Relaxed structures from a DFT study of O on Te's site beside a vacancy of Te in the same plane in free-standing monolayer 2H-MoTe2

They can include metastable forms and reference structures, such as a clean host or a free molecule. Learned potentials proposed many of the starting structures, and made any amorphous part.

A slab (Mo36OTe70, charge -2), relaxed in r2SCAN+rVV10:
107
Lattice="21.2375 0 0 -10.6187 18.3922 0 0 0 20" pbc="T T F"
Te 0.089 1.982 7.904
Te -1.809 5.091 8.229
Te 3.598 2.03 8.348
Te 17.724 2.113 8.34
Te 1.803 5.061 8.278
Te 15.86 5.117 8.344
Te -0.001 8.16 8.347
Te 14.148 2.048 8.446
Te -3.567 8.192 8.35
Te -5.314 11.247 8.449
Te -1.762 11.248 8.433
Te -8.827 17.335 8.363
Te -5.267 17.35 8.412
Te 5.335 17.399 8.448
Te 8.882 17.393 8.391
Te 7.103 2.038 8.459
Te 10.618 2.042 8.486
Te 5.314 5.109 8.456
Te 8.839 5.108 8.513
Te 12.363 5.109 8.487
Te 3.531 8.136 8.479
Te 7.069 8.169 8.513
Te 10.6 8.173 8.51
Te 14.136 8.174 8.467
Te 1.781 11.231 8.469
Te 5.309 11.228 8.514
Te 8.838 11.235 8.518
Te 12.379 11.237 8.493
Te -7.069 14.294 8.456
Te -3.521 14.304 8.458
Te 0.021 14.307 8.473
Te 3.56 14.311 8.502
Te 7.09 14.316 8.493
Te 10.615 14.294 8.453
Te -1.745 17.367 8.476
Te 1.787 17.374 8.486
Mo -1.421 2.979 9.888
Mo 0.067 0.212 10.029
Mo 1.635 2.935 9.991
Mo -0.018 5.999 10.002
Mo 17.666 6.093 10.037
Mo -7.072 18.388 10.15
Mo 17.766 0.093 10.164
Mo 5.298 3.056 10.217
Mo 15.936 3.13 10.178
Mo 3.472 6.034 10.214
Mo 14.173 6.117 10.24
Mo -5.294 9.192 10.216
Mo -1.782 9.161 10.166
Mo 1.732 9.151 10.22
Mo -3.535 12.256 10.239
Mo 0.002 12.252 10.25
Mo -8.857 15.339 10.219
Mo -5.302 15.336 10.238
Mo 8.892 15.376 10.237
Mo -3.543 18.385 10.246
Mo 10.631 0.003 10.278
Mo 14.192 0.02 10.255
Mo 8.842 3.048 10.285
Mo 12.392 3.058 10.269
Mo 7.047 6.118 10.293
Mo 10.612 6.131 10.3
Mo 5.287 9.168 10.294
Mo 8.837 9.19 10.312
Mo 12.381 9.196 10.284
Mo -7.071 12.265 10.263
Mo 3.536 12.253 10.288
Mo 7.078 12.276 10.301
Mo 10.618 12.28 10.285
Mo -1.758 15.32 10.262
Mo 1.779 15.332 10.28
Mo 5.339 15.372 10.273
O 0.083 2.042 10.94
Te 17.998 2.295 11.82
Te 3.393 2.054 11.907
Te 1.522 4.889 11.898
Te -3.489 8.042 11.937
Te -0.078 7.963 11.904
Te -8.907 17.488 11.925
Te 8.969 17.566 11.925
Te 7.033 2.032 12.044
Te 14.238 2.08 12.022
Te 5.226 5.065 12.041
Te 16.053 5.114 11.989
Te 3.456 8.081 12.021
Te 14.2 8.16 12.032
Te -5.286 11.211 12.035
Te -1.77 11.17 12.002
Te 1.741 11.177 12.041
Te -7.086 14.336 12.03
Te -3.542 14.295 12.037
Te -5.352 17.392 12.01
Te 5.419 17.474 12.017
Te 10.631 2.042 12.074
Te 8.83 5.094 12.08
Te 12.426 5.103 12.061
Te 7.048 8.155 12.096
Te 10.626 8.172 12.095
Te 5.294 11.228 12.083
Te 8.851 11.256 12.089
Te 12.402 11.25 12.068
Te 0.005 14.286 12.057
Te 3.566 14.324 12.063
Te 7.122 14.373 12.056
Te 10.632 14.36 12.05
Te -1.775 17.367 12.05
Te 1.809 17.388 12.059

A slab (Mo36OTe70, charge -2, net moment 2 μB), relaxed in rev-vdW-DF2:
107
Lattice="21.2289 0 0 -10.6145 18.3848 0 0 0 20" pbc="T T F"
Te 0.053 1.983 7.894
Te -1.782 5.068 8.168
Te 3.557 2.051 8.333
Te 17.713 2.067 8.285
Te 1.736 5.089 8.315
Te 0.01 8.189 8.312
Te -8.841 17.335 8.346
Te 7.084 2.05 8.443
Te 14.168 2.053 8.436
Te 5.287 5.114 8.44
Te 15.909 5.119 8.355
Te -3.54 8.156 8.361
Te 14.145 8.163 8.445
Te -5.304 11.226 8.438
Te -1.762 11.254 8.413
Te -7.069 14.285 8.433
Te -3.526 14.306 8.436
Te 0.017 14.312 8.449
Te 10.608 14.28 8.43
Te -5.283 17.357 8.393
Te 5.323 17.38 8.428
Te 8.865 17.364 8.364
Te 10.621 2.051 8.469
Te 8.832 5.11 8.494
Te 12.374 5.109 8.465
Te 3.523 8.137 8.461
Te 7.061 8.162 8.497
Te 10.603 8.166 8.493
Te 1.779 11.234 8.455
Te 5.304 11.218 8.493
Te 8.833 11.222 8.494
Te 12.378 11.224 8.472
Te 3.553 14.305 8.481
Te 7.08 14.298 8.468
Te -1.752 17.372 8.454
Te 1.783 17.373 8.46
Mo -1.514 2.971 9.887
Mo 0.026 0.208 10.023
Mo 1.576 2.925 9.995
Mo -0.133 6.11 10.019
Mo 3.526 0.013 10.145
Mo -3.453 6.051 10.061
Mo 7.062 0 10.238
Mo 14.182 0.017 10.248
Mo 17.751 0.086 10.156
Mo 5.272 3.062 10.216
Mo 15.998 3.102 10.171
Mo 3.459 6.053 10.22
Mo 14.181 6.118 10.238
Mo -5.283 9.161 10.22
Mo -1.746 9.166 10.161
Mo 1.725 9.151 10.223
Mo -3.53 12.258 10.234
Mo -0.004 12.262 10.245
Mo -5.308 15.336 10.23
Mo 12.369 15.329 10.211
Mo 8.878 15.355 10.229
Mo 10.627 0.008 10.27
Mo 8.837 3.054 10.279
Mo 12.406 3.065 10.265
Mo 7.036 6.113 10.291
Mo 10.615 6.124 10.295
Mo 5.277 9.164 10.293
Mo 8.834 9.182 10.307
Mo 12.392 9.184 10.28
Mo -7.068 12.253 10.256
Mo 3.536 12.251 10.283
Mo 7.072 12.264 10.295
Mo 10.614 12.267 10.277
Mo -1.762 15.323 10.253
Mo 1.774 15.334 10.272
Mo 5.336 15.357 10.266
O 0.003 2.046 10.932
Te 3.358 2.072 11.919
Te 17.997 2.252 11.879
Te 1.45 4.925 11.874
Te -8.923 17.483 11.927
Te 8.948 17.534 11.938
Te 14.261 2.083 12.023
Te 16.083 5.109 11.981
Te -3.449 8.029 11.953
Te -0.079 8.013 11.969
Te 3.451 8.086 12.044
Te -5.278 11.198 12.04
Te -1.769 11.176 12.013
Te -7.087 14.33 12.036
Te -3.547 14.299 12.044
Te -5.365 17.396 12.016
Te 5.409 17.457 12.025
Te 7.019 2.039 12.051
Te 10.633 2.048 12.078
Te 5.208 5.068 12.058
Te 8.826 5.094 12.091
Te 12.433 5.102 12.075
Te 14.204 8.148 12.054
Te 7.043 8.15 12.106
Te 10.627 8.165 12.102
Te 1.737 11.186 12.051
Te 5.29 11.222 12.096
Te 8.847 11.246 12.099
Te 12.399 11.241 12.077
Te 0 14.293 12.066
Te 3.559 14.321 12.071
Te 10.625 14.346 12.056
Te 7.114 14.357 12.067
Te -1.781 17.37 12.056
Te 1.804 17.387 12.07
